Relaxed structures from a DFT study of one Mo atom on free-standing pristine monolayer 1T-TiS2

They can include metastable forms and reference structures, such as a clean host or a free molecule. Learned potentials proposed many of the starting structures, and made any amorphous part.

A slab (MoS32Ti16, net moment 2 μB), relaxed in r2SCAN+rVV10:
49
Lattice="13.645 0 0 -6.8225 11.8169 0 0 0 17" pbc="T T F"
S 4.263 2.464 6.66
S 7.669 2.463 6.658
S 2.542 5.425 6.717
S 5.969 5.415 6.659
S 9.395 5.424 6.718
S -0.857 11.308 6.717
S 0.808 2.442 6.757
S 11.127 2.444 6.758
S -0.855 5.429 6.754
S -2.551 8.364 6.754
S 0.841 8.367 6.753
S 4.258 8.418 6.756
S 7.678 8.419 6.758
S -4.302 11.298 6.756
S 2.596 11.3 6.756
S 5.969 11.325 6.765
Ti 2.598 1.503 8.005
Ti 9.326 1.503 7.999
Ti 5.969 7.33 8.001
Ti 5.967 1.454 8.118
Ti 0.844 4.423 8.125
Ti 4.236 4.44 8.119
Ti 11.09 4.408 8.13
Ti 7.699 4.453 8.116
Ti -4.272 7.405 8.127
Ti 2.571 7.404 8.126
Ti -2.578 10.347 8.128
Ti 0.865 10.339 8.124
Ti -0.857 7.383 8.215
Ti 12.794 1.399 8.275
Ti 4.331 10.383 8.275
Ti 7.606 10.383 8.278
S 4.277 0.514 9.51
S 7.66 0.518 9.507
S 2.584 3.449 9.509
S 5.968 3.447 9.484
S 9.352 3.449 9.509
S 4.277 6.38 9.506
S 7.66 6.377 9.508
S -0.854 3.453 9.582
S -2.58 6.392 9.556
S 0.871 6.389 9.556
S -4.26 9.353 9.584
S -0.852 9.381 9.555
S 2.55 9.352 9.581
S 1.018 0.59 9.681
S 10.916 0.589 9.681
S 5.966 9.165 9.68
Mo 5.966 11.327 10.342

A slab (MoS32Ti16, net moment 3 μB), relaxed in r2SCAN+rVV10:
49
Lattice="13.645 0 0 -6.8225 11.8169 0 0 0 17" pbc="T T F"
S 0.85 2.449 6.613
S 4.298 2.473 6.573
S 7.673 2.462 6.61
S 11.049 2.469 6.563
S -0.859 5.413 6.57
S 2.566 5.412 6.577
S 5.978 5.38 6.573
S 9.371 5.377 6.572
S -2.568 8.375 6.604
S 0.852 8.377 6.57
S 4.274 8.379 6.613
S 7.676 8.351 6.595
S -4.247 11.334 6.594
S 5.944 11.339 6.592
S -0.825 11.353 6.572
S 2.533 11.354 6.563
Ti 2.655 1.528 7.926
Ti 12.691 1.53 7.934
Ti 5.975 7.275 7.926
Ti 9.382 7.274 7.933
Ti 7.665 10.346 7.924
Ti -2.464 10.395 7.934
Ti 4.167 10.403 7.935
Ti 9.35 1.494 8.044
Ti -2.545 4.438 8.016
Ti 0.843 4.445 7.972
Ti 4.24 4.444 8.025
Ti -0.853 7.385 7.977
Ti 2.546 7.389 7.972
Ti 0.852 10.323 8.014
Ti 6.01 1.493 8.055
Ti 7.681 4.389 8.055
S 4.262 0.495 9.404
S 7.67 0.486 9.449
S 11.076 0.498 9.407
S 2.558 3.447 9.4
S -0.857 3.454 9.399
S 5.96 3.452 9.442
S 9.384 3.454 9.449
S -2.562 6.399 9.405
S 0.848 6.404 9.394
S 4.263 6.401 9.4
S 7.672 6.4 9.404
S -0.853 9.359 9.405
S 2.549 9.355 9.399
S 0.842 0.592 9.488
S -4.175 9.303 9.487
S 5.878 9.314 9.489
Mo -5.965 10.337 10.437

A slab (MoS32Ti16, net moment 3 μB), relaxed in r2SCAN+rVV10:
49
Lattice="13.645 0 0 -6.8225 11.8169 0 0 0 17" pbc="T T F"
S 0.792 2.457 6.59
S 4.246 2.45 6.594
S 7.669 2.47 6.572
S 11.026 2.471 6.562
S -0.925 5.403 6.562
S 2.521 5.383 6.612
S 5.97 5.407 6.572
S 9.345 5.397 6.61
S -2.603 8.311 6.572
S 0.812 8.347 6.57
S 4.237 8.346 6.577
S 7.649 8.314 6.572
S -4.298 11.286 6.594
S -0.897 11.309 6.603
S 2.523 11.311 6.57
S 5.945 11.313 6.612
Ti 2.512 1.464 7.923
Ti 6.031 1.513 7.932
Ti 12.661 1.519 7.934
Ti 0.716 4.464 7.934
Ti 4.328 4.462 7.924
Ti -2.593 10.208 7.932
Ti 7.645 10.209 7.924
Ti 9.346 1.441 8.015
Ti 11.022 4.428 8.043
Ti -0.874 7.373 8.015
Ti 2.514 7.376 7.972
Ti 5.911 7.379 8.024
Ti 0.818 10.32 7.977
Ti 4.215 10.322 7.972
Ti 7.681 4.428 8.055
Ti 9.352 7.322 8.055
S 7.639 0.476 9.404
S 11.043 0.473 9.398
S -0.898 3.433 9.407
S 5.934 3.429 9.403
S 9.341 3.42 9.449
S -2.59 6.388 9.449
S 0.813 6.388 9.398
S 4.229 6.381 9.399
S 7.632 6.386 9.441
S -4.302 9.335 9.403
S -0.892 9.334 9.404
S 2.518 9.338 9.394
S 5.934 9.335 9.399
S 0.728 0.432 9.488
S 4.317 0.421 9.486
S 2.513 3.525 9.488
Mo 2.528 1.455 10.438

A slab (MoS32Ti16, net moment 3 μB), relaxed in r2SCAN+rVV10:
49
Lattice="13.645 0 0 -6.8225 11.8169 0 0 0 17" pbc="T T F"
S 4.27 2.483 6.935
S 7.653 2.462 6.934
S 2.577 5.438 6.942
S 5.982 5.407 6.942
S 9.398 5.397 6.946
S -0.878 11.325 6.937
S 0.916 2.494 6.981
S -0.839 5.415 6.956
S 7.675 8.327 7.009
S -2.565 8.357 6.956
S 0.842 8.375 6.954
S 2.506 11.351 6.987
S 11.109 2.421 7.079
S 4.278 8.405 7.079
S -4.293 11.316 7.065
S 5.959 11.323 7.611
Ti -0.855 7.39 8.335
Ti 5.948 1.484 8.375
Ti 9.231 1.531 8.397
Ti 2.669 1.565 8.403
Ti -0.702 1.765 8.422
Ti -2.555 4.427 8.379
Ti 4.284 4.438 8.388
Ti 7.676 4.416 8.378
Ti 0.907 4.56 8.362
Ti 6.01 7.245 8.417
Ti -4.187 7.285 8.375
Ti 2.561 7.392 8.374
Ti -2.569 10.336 8.374
Ti 0.711 10.328 8.362
Ti 3.936 10.31 8.44
Ti -5.79 10.108 8.46
S 4.294 0.493 9.804
S 7.589 0.491 9.801
S 5.967 3.449 9.789
S 2.59 3.51 9.802
S 9.364 3.471 9.805
S 7.715 6.34 9.816
S -2.543 6.405 9.801
S 0.833 6.416 9.798
S 4.245 6.377 9.804
S -0.861 9.335 9.801
S -0.845 3.572 9.863
S -4.15 9.292 9.878
S 2.428 9.291 9.867
S 1.027 0.737 10.034
Mo 5.947 11.335 10.024
S 10.751 0.504 10.066
S 6.098 9.087 10.054

A slab (MoS32Ti16, net moment 2 μB), relaxed in r2SCAN+rVV10:
49
Lattice="13.645 0 0 -6.8225 11.8169 0 0 0 17" pbc="T T F"
S 5.651 11.594 6.395
S 10.602 2.812 6.574
S 2.364 11.427 6.797
S 4.345 8.282 6.922
S -0.799 5.427 6.981
S 0.881 8.359 6.969
S 7.457 2.542 7.079
S 2.572 5.299 7.094
S 9.206 5.521 7.074
S 5.911 5.416 7.161
S -2.556 8.399 7.211
S -1.008 11.338 7.185
S 0.986 2.17 7.285
S 4.162 2.375 7.349
S 7.819 8.447 7.392
S -4.497 11.194 7.621
Ti 12.345 1.989 7.699
Ti 4.296 10.491 7.913
Ti 9.2 1.56 8.247
Ti 10.981 4.574 8.335
Ti -0.802 7.355 8.404
Ti 2.606 7.44 8.36
Ti 0.942 10.34 8.357
Mo 0 0.004 8.501
Ti 0.849 4.466 8.513
Ti 5.977 7.355 8.488
Ti 5.881 1.484 8.642
Ti 4.218 4.384 8.639
Ti 7.628 4.464 8.593
Ti -4.153 7.241 8.659
Ti -2.373 10.262 8.752
Ti 2.528 1.331 9.087
Ti -5.519 9.831 9.299
S 11.321 0.629 9.378
S -0.994 3.375 9.608
S 2.663 9.447 9.65
S 5.84 9.653 9.716
S 7.833 0.484 9.814
S 9.382 3.423 9.786
S 0.914 6.407 9.838
S -2.383 6.3 9.922
S 4.253 6.523 9.906
S -0.632 9.28 9.92
S 5.945 3.464 10.03
S 7.626 6.394 10.016
S 2.48 3.541 10.079
S 4.46 0.394 10.201
S -3.779 9.009 10.423
S 1.176 0.226 10.605

A slab (MoS32Ti16, net moment 2 μB), relaxed in r2SCAN+rVV10:
49
Lattice="13.645 0 0 -6.8225 11.8169 0 0 0 17" pbc="T T F"
S -3.785 11.444 6.742
S 5.487 11.444 6.736
S 0.851 2.136 6.959
S 4.386 2.526 7.007
S 10.961 2.529 7.005
S -0.855 5.385 7.008
S 2.558 5.382 7.007
S 0.851 8.377 7.008
S 7.674 2.535 7.126
S -2.612 8.338 7.112
S 4.313 8.34 7.11
S -0.806 11.361 7.107
S 2.51 11.366 7.107
S 6.02 5.515 7.162
S 9.328 5.513 7.164
S 7.672 8.832 7.53
Mo -5.973 11.316 7.509
Ti 2.711 1.459 8.378
Ti 12.636 1.46 8.375
Ti 0.849 4.454 8.367
Ti -0.839 7.409 8.43
Ti 2.54 7.414 8.427
Ti 6.041 1.497 8.511
Ti 9.306 1.486 8.51
Ti 4.238 4.363 8.459
Ti 11.103 4.357 8.462
Ti 0.849 10.316 8.456
Ti -2.58 10.388 8.499
Ti 4.286 10.386 8.498
Ti 7.675 4.518 8.617
Ti -4.118 7.345 8.641
Ti 5.821 7.342 8.639
Ti 7.672 9.885 9.599
S 0.85 0.46 9.689
S -0.844 3.42 9.802
S 2.545 3.42 9.801
S 0.851 6.312 9.807
S 4.276 0.491 9.89
S 7.674 0.5 9.934
S 11.069 0.492 9.889
S 5.937 3.466 9.928
S 9.409 3.468 9.929
S -2.458 6.375 9.926
S 4.161 6.373 9.925
S -0.787 9.307 9.854
S 2.492 9.304 9.853
S 7.672 6.468 9.994
S -3.884 9.255 10.262
S 5.583 9.256 10.264

A slab (MoS32Ti16, net moment 2 μB), relaxed in r2SCAN+rVV10:
49
Lattice="13.645 0 0 -6.8225 11.8169 0 0 0 17" pbc="T T F"
S 5.896 10.919 6.393
S 4.205 7.775 6.567
S 7.685 8.153 6.794
S -4.227 11.442 6.92
S -2.562 8.405 6.967
S 0.817 8.415 6.98
S 2.551 5.215 7.074
S 6.005 5.186 7.077
S -0.759 11.399 7.092
S 4.29 2.413 7.16
S 9.444 5.278 7.186
S -0.884 5.406 7.213
S 7.799 2.419 7.349
S 2.744 11.592 7.287
S 0.71 2.549 7.397
S 11.318 2.33 7.628
Ti 4.045 9.697 7.685
Ti 7.53 10.295 7.908
Ti 5.986 7.191 8.244
Ti 2.484 7.224 8.335
Ti -0.86 7.451 8.401
Ti 9.332 7.467 8.357
Ti -2.63 10.359 8.359
Mo 11.934 0.001 8.501
Ti 2.577 1.502 8.489
Ti 0.825 10.323 8.512
Ti 6.029 1.461 8.638
Ti 4.264 4.374 8.594
Ti 7.713 4.353 8.64
Ti 0.922 4.604 8.658
Ti -2.584 4.634 8.752
Ti 9.518 1.529 9.091
Ti -0.642 2.127 9.312
S 5.73 9.491 9.369
S 2.692 9.274 9.601
S -4.398 9.405 9.649
S 0.657 0.232 9.714
S 4.285 6.417 9.783
S 7.603 6.547 9.811
S -0.889 9.408 9.837
S 4.162 0.425 9.906
S -2.603 6.636 9.92
S 0.852 6.607 9.921
S 2.585 3.41 10.016
S 5.964 3.42 10.03
S 7.629 0.381 10.079
S 9.363 3.671 10.202
S -0.801 4.048 10.428
S 11.152 0.908 10.607

A slab (MoS32Ti16, net moment 2 μB), relaxed in r2SCAN+rVV10:
49
Lattice="13.645 0 0 -6.8225 11.8169 0 0 0 17" pbc="T T F"
S 5.959 5.413 6.924
S -2.608 8.347 6.946
S 7.655 2.426 6.964
S 11.03 2.411 7.043
S 4.28 2.461 6.975
S -0.895 5.36 7.046
S 2.573 5.435 6.967
S 9.344 5.387 6.951
S 0.812 8.368 6.975
S 4.227 8.377 6.962
S 7.627 8.36 6.954
S -4.333 11.317 7.045
S -0.877 11.294 6.981
S 2.536 11.314 7.004
S 5.897 11.304 7.044
S 0.768 2.413 7.67
Ti 0.912 4.751 8.349
Ti 2.859 1.359 8.361
Ti 6.088 1.444 8.389
Ti 9.361 1.416 8.439
Ti 7.631 4.41 8.372
Ti 10.896 4.386 8.415
Ti 4.36 4.482 8.386
Ti -0.937 7.387 8.386
Ti 5.941 7.359 8.375
Ti 9.342 7.362 8.383
Ti 2.592 7.509 8.377
Ti 7.552 10.213 8.418
Ti -2.594 10.26 8.395
Ti 0.778 10.299 8.368
Ti 4.2 10.358 8.436
Mo 12.453 1.284 8.626
S 7.6 0.44 9.845
S 5.98 3.431 9.798
S 9.274 3.436 9.841
S -2.633 6.413 9.791
S 4.255 6.419 9.791
S 7.631 6.379 9.78
S -4.29 9.288 9.794
S -0.89 9.332 9.81
S 2.476 9.316 9.84
S 5.908 9.272 9.835
S 4.294 0.432 9.865
S 2.716 3.542 9.936
S 0.816 6.46 9.854
S 10.824 0.343 10.04
S 0.729 0.199 10.054
Ti 0.77 2.423 10.076
S -1.175 3.488 10.052

A slab (MoS32Ti16, net moment 3 μB), relaxed in r2SCAN+rVV10:
49
Lattice="13.645 0 0 -6.8225 11.8169 0 0 0 17" pbc="T T F"
S 1.212 2.8 6.746
S 5.856 10.844 6.746
S 4.389 2.55 7.005
S 7.661 8.218 7.005
S -2.6 8.386 6.979
S 0.849 8.373 6.983
S -0.888 11.352 6.979
S -4.514 11.468 6.971
S 7.793 2.444 7.148
S 9.456 5.323 7.148
S -0.873 5.38 7.111
S 2.629 5.445 7.087
S 6.043 5.374 7.117
S 4.274 8.294 7.087
S 2.58 11.36 7.111
Mo -0.015 0.994 7.477
S 11.508 2.218 7.494
Ti -2.633 10.383 8.328
Ti 2.628 1.651 8.372
Ti 2.546 7.392 8.445
Ti -0.869 7.459 8.386
Ti 7.559 10.193 8.372
Ti 0.781 10.318 8.386
Ti 5.91 1.488 8.454
Ti 0.928 4.532 8.513
Ti 4.36 4.471 8.532
Ti 5.983 7.282 8.532
Ti 9.341 7.432 8.454
Ti 4.214 10.224 8.514
Ti 9.264 1.333 8.636
Ti 7.787 4.367 8.588
Ti -2.493 4.605 8.637
Ti 12.345 1.735 9.59
S 0.756 0.548 9.664
S 4.229 0.499 9.791
S -4.287 9.383 9.791
S -0.952 9.412 9.783
S 7.586 0.409 9.923
S 5.989 3.408 9.932
S 2.565 3.461 9.887
S 4.27 6.397 9.933
S 7.718 6.404 9.932
S -2.531 6.519 9.923
S 0.845 6.505 9.854
S 2.465 9.309 9.854
S 5.96 9.342 9.887
S 9.461 3.4 9.974
S 10.799 0.206 10.254
S -0.749 3.839 10.254

A slab (MoS32Ti16, net moment 2 μB), relaxed in r2SCAN+rVV10:
49
Lattice="13.645 0 0 -6.8225 11.8169 0 0 0 17" pbc="T T F"
S 4.367 7.992 6.737
S 2.275 11.607 6.737
S 0.908 8.403 7.006
S 7.598 2.495 7.147
S 11.075 2.474 7.111
S 2.582 5.315 7.075
S 5.956 5.334 7.147
S -0.824 5.399 7.072
S 9.385 5.42 7.066
S -2.558 8.407 7.071
S 7.68 8.357 7.11
S -0.93 11.4 7.074
S 0.834 2.439 7.199
S 4.183 2.416 7.195
S -4.296 11.321 7.199
S 5.939 11.308 7.311
Ti 3.866 10.116 7.4
Ti 2.593 7.238 8.359
Ti -0.778 7.43 8.383
Ti 0.74 10.449 8.36
Ti 9.431 1.481 8.503
Ti 0.802 4.376 8.542
Ti 7.654 4.413 8.544
Ti -2.582 4.506 8.49
Ti -4.221 7.326 8.491
Ti 5.997 7.426 8.5
Ti -2.635 10.317 8.538
Ti 2.573 1.486 8.639
Ti 5.977 1.503 8.571
Ti 12.695 1.604 8.622
Ti 4.294 4.431 8.57
Ti 7.734 10.196 8.623
S 2.955 9.588 9.469
Mo 5.106 10.831 9.491
S 0.909 6.496 9.837
S -0.748 9.359 9.836
S 7.67 0.431 9.889
S 9.386 3.507 9.895
S -2.499 6.438 9.875
S 4.208 6.43 9.889
S 7.73 6.381 9.892
S 0.571 0.332 10.039
S 4.234 0.476 9.993
S 2.525 3.433 9.994
S 5.972 3.45 9.992
S -0.862 3.587 9.993
S -4.149 9.283 9.995
S 10.948 0.972 10.263
S 6.307 8.999 10.259

A slab (MoS32Ti16, net moment 3 μB), relaxed in r2SCAN+rVV10:
49
Lattice="13.645 0 0 -6.8225 11.8169 0 0 0 17" pbc="T T F"
Mo 7.668 10.344 6.564
S -0.86 5.411 7.55
S 7.682 8.273 7.512
S 0.853 8.379 7.549
S -4.177 11.367 7.512
S 5.878 11.378 7.512
S 0.852 2.464 7.595
S 4.26 2.463 7.6
S 7.676 2.461 7.605
S 11.087 2.466 7.595
S 2.564 5.412 7.556
S 5.966 5.418 7.6
S 9.381 5.411 7.601
S -2.553 8.367 7.593
S 4.262 8.369 7.594
S -0.849 11.326 7.601
S 2.555 11.323 7.594
Ti 0.842 4.478 8.943
Ti 2.516 7.373 8.943
Ti 5.981 1.478 9.028
Ti 9.376 1.478 9.021
Ti 4.281 4.419 8.974
Ti 7.68 4.424 9.027
Ti 11.066 4.425 8.985
Ti -0.826 7.37 8.955
Ti 0.848 10.357 8.983
Ti -0.856 1.591 9.066
Ti 2.549 1.589 9.075
Ti -4.164 7.336 9.066
Ti 5.868 7.336 9.074
Ti -5.962 10.335 9.076
Ti -2.465 10.281 9.066
Ti 4.164 10.287 9.065
S 0.848 0.513 10.406
S 4.25 0.486 10.388
S 7.672 0.488 10.428
S 11.091 0.489 10.395
S -0.846 3.488 10.427
S 2.546 3.485 10.427
S 5.958 3.453 10.422
S 9.383 3.451 10.429
S -2.524 6.396 10.436
S 0.85 6.402 10.388
S 4.224 6.393 10.427
S 7.673 6.415 10.387
S -4.242 9.342 10.41
S -0.83 9.328 10.436
S 2.526 9.328 10.426
S 5.949 9.348 10.405

A slab (MoS32Ti16, net moment 2 μB), relaxed in r2SCAN+rVV10:
49
Lattice="13.645 0 0 -6.8225 11.8169 0 0 0 17" pbc="T T F"
S 10.833 2.572 6.465
S 9.298 5.366 6.628
S -0.813 5.51 6.624
S 5.911 5.282 6.668
S 2.598 5.425 6.717
S 4.277 8.43 6.663
S 0.844 8.455 6.72
S 2.439 11.386 6.719
S 1.039 2.446 6.822
S 7.553 2.446 6.831
S 7.728 8.316 6.795
S 5.95 11.436 6.766
S -2.558 8.543 6.887
S 4.147 2.343 7.017
S -1.027 11.336 7.001
Ti -1.049 1.819 7.663
S -4.823 11.125 7.807
Ti 5.889 7.176 7.881
Ti -2.56 4.544 7.972
Ti 4.173 10.434 7.996
Ti 9.361 1.519 8.14
Ti 0.851 4.5 8.055
Ti -4.063 7.153 8.082
Ti -0.784 7.426 8.115
Ti 2.553 7.444 8.09
Ti 7.678 4.347 8.185
Ti 4.205 4.37 8.231
Ti 0.823 10.398 8.232
Ti 5.886 1.454 8.399
Ti -2.606 10.277 8.599
Ti 2.453 1.511 8.674
Ti 7.938 9.179 8.913
Mo 6.744 11.569 9.087
S 11.25 0.633 9.431
S -0.899 3.478 9.352
S 9.406 3.504 9.512
S -2.427 6.287 9.538
S 0.89 6.441 9.513
S 4.302 6.487 9.491
S 7.638 6.564 9.477
S 2.585 9.39 9.522
S 7.76 0.511 9.643
S 5.977 3.54 9.658
S 2.499 3.687 9.709
S -0.732 9.281 9.704
S 5.808 9.48 9.73
S 4.33 0.522 9.909
S -3.82 8.932 10.141
S 1.039 1.021 10.535

A slab (MoS32Ti16, net moment 3 μB), relaxed in r2SCAN+rVV10:
49
Lattice="13.645 0 0 -6.8225 11.8169 0 0 0 17" pbc="T T F"
S -4.094 11.018 6.93
Mo 0.872 0.461 6.979
S 0.97 2.719 6.972
S 5.675 11.279 6.954
S 4.358 2.52 7.139
S 10.969 2.514 7.12
S 7.675 8.209 7.138
S 7.662 2.464 7.197
S -0.876 5.426 7.201
S 5.983 5.392 7.205
S 9.359 5.385 7.201
S 2.587 5.46 7.203
S -2.525 8.283 7.204
S 4.243 8.326 7.199
S 0.847 8.354 7.213
S -0.833 11.308 7.196
S 2.479 11.314 7.181
Ti 12.497 1.5 8.539
Ti 5.958 1.463 8.62
Ti 9.248 1.478 8.619
Ti 2.724 1.742 8.583
Ti 11.078 4.404 8.626
Ti 4.342 4.528 8.644
Ti 0.867 4.553 8.601
Ti 9.431 7.245 8.643
Ti -0.844 7.355 8.628
Ti 2.545 7.391 8.616
Ti 5.962 7.374 8.633
Ti 7.795 10.024 8.565
Ti -2.439 10.225 8.61
Ti 0.835 10.317 8.621
Ti 4.112 10.29 8.584
Ti 7.671 4.419 8.666
S 0.853 0.469 9.393
S 4.208 0.476 9.922
S -0.856 3.4 9.936
S 5.98 9.368 9.928
S 11.04 0.456 9.989
S 5.954 3.441 10.046
S 9.362 3.418 10.043
S 2.547 3.503 10.027
S 7.676 6.378 10.049
S -4.228 9.31 10.013
S 7.643 0.484 10.052
S -2.554 6.363 10.065
S 0.859 6.4 10.068
S 4.264 6.413 10.064
S -0.85 9.32 10.07
S 2.535 9.345 10.061

A slab (MoS32Ti16, net moment 2 μB), relaxed in r2SCAN+rVV10:
49
Lattice="13.645 0 0 -6.8225 11.8169 0 0 0 17" pbc="T T F"
S 4.294 8.116 6.463
S 2.64 5.387 6.619
S 0.746 8.377 6.622
S 4.407 2.496 6.662
S -2.63 8.34 6.718
S 7.682 8.257 6.717
S -4.325 11.323 6.657
S -0.886 11.374 6.717
S 0.87 2.551 6.789
S 6.043 5.338 6.824
S 5.873 11.269 6.761
S 2.47 11.509 6.818
S -1.007 5.346 6.885
S 7.834 2.437 7.015
S 9.455 5.278 7.001
Ti 4.06 10.02 7.663
S 11.531 2.094 7.802
Ti 2.777 1.53 7.875
Ti 2.458 7.344 7.966
Ti 7.633 10.244 7.994
Ti 0.956 4.739 8.076
Ti -0.927 7.442 8.115
Ti 5.941 7.37 8.136
Ti -2.605 10.323 8.086
Ti 0.794 10.321 8.056
Ti 6.049 1.475 8.231
Ti 4.341 4.495 8.177
Ti 9.335 7.357 8.233
Ti 7.742 4.388 8.396
Ti -2.482 4.44 8.596
Ti 9.401 1.385 8.674
Ti 0.013 2.3 8.904
Mo 12.184 0.073 9.087
S 2.545 9.315 9.352
S 5.759 9.445 9.429
S 4.165 0.502 9.486
S 2.433 3.352 9.471
S 4.198 6.411 9.505
S 0.882 6.586 9.533
S -4.314 9.381 9.521
S -0.915 9.384 9.512
S 7.612 6.485 9.64
S 0.823 0.308 9.722
S 7.49 0.339 9.708
S 5.88 3.427 9.654
S -2.558 6.559 9.702
S 9.316 3.507 9.909
S -0.712 4.054 10.138
S 10.53 0.41 10.537

A slab (MoS32Ti16, net moment 2 μB), relaxed in r2SCAN+rVV10:
49
Lattice="13.645 0 0 -6.8225 11.8169 0 0 0 17" pbc="T T F"
S 6.039 10.934 6.393
S 7.727 7.795 6.575
S 4.245 8.17 6.797
S 2.514 11.458 6.919
S -2.534 8.43 6.983
S 0.846 8.419 6.968
S 5.925 5.206 7.079
S 9.378 5.231 7.076
S -0.958 11.413 7.094
S 7.636 2.428 7.161
S 2.486 5.294 7.187
S -0.832 5.423 7.212
S -4.458 11.609 7.284
S 4.131 2.435 7.35
S 11.216 2.566 7.393
S 0.612 2.346 7.624
Ti 7.89 9.716 7.697
Ti 4.406 10.315 7.91
Ti 5.947 7.208 8.248
Ti 9.447 7.242 8.337
Ti -0.86 7.463 8.405
Ti 2.6 7.486 8.359
Ti 0.912 10.372 8.357
Mo -0.003 0.018 8.501
Ti 9.35 1.513 8.486
Ti -2.537 10.342 8.517
Ti 5.903 1.482 8.641
Ti 4.213 4.368 8.642
Ti 7.67 4.393 8.593
Ti -2.638 4.614 8.661
Ti 0.865 4.65 8.752
Ti 2.406 1.539 9.089
Ti -1.077 2.139 9.302
S 6.2 9.509 9.375
S -4.404 9.288 9.607
S 2.68 9.42 9.65
S 11.271 0.246 9.716
S 7.644 6.432 9.788
S 4.326 6.562 9.813
S -0.824 9.426 9.839
S 7.769 0.442 9.906
S -2.566 6.622 9.922
S 0.886 6.65 9.92
S 5.966 3.436 10.031
S 9.345 3.426 10.016
S 4.298 0.397 10.08
S 2.566 3.684 10.202
S -0.917 4.059 10.424
S 0.774 0.923 10.607
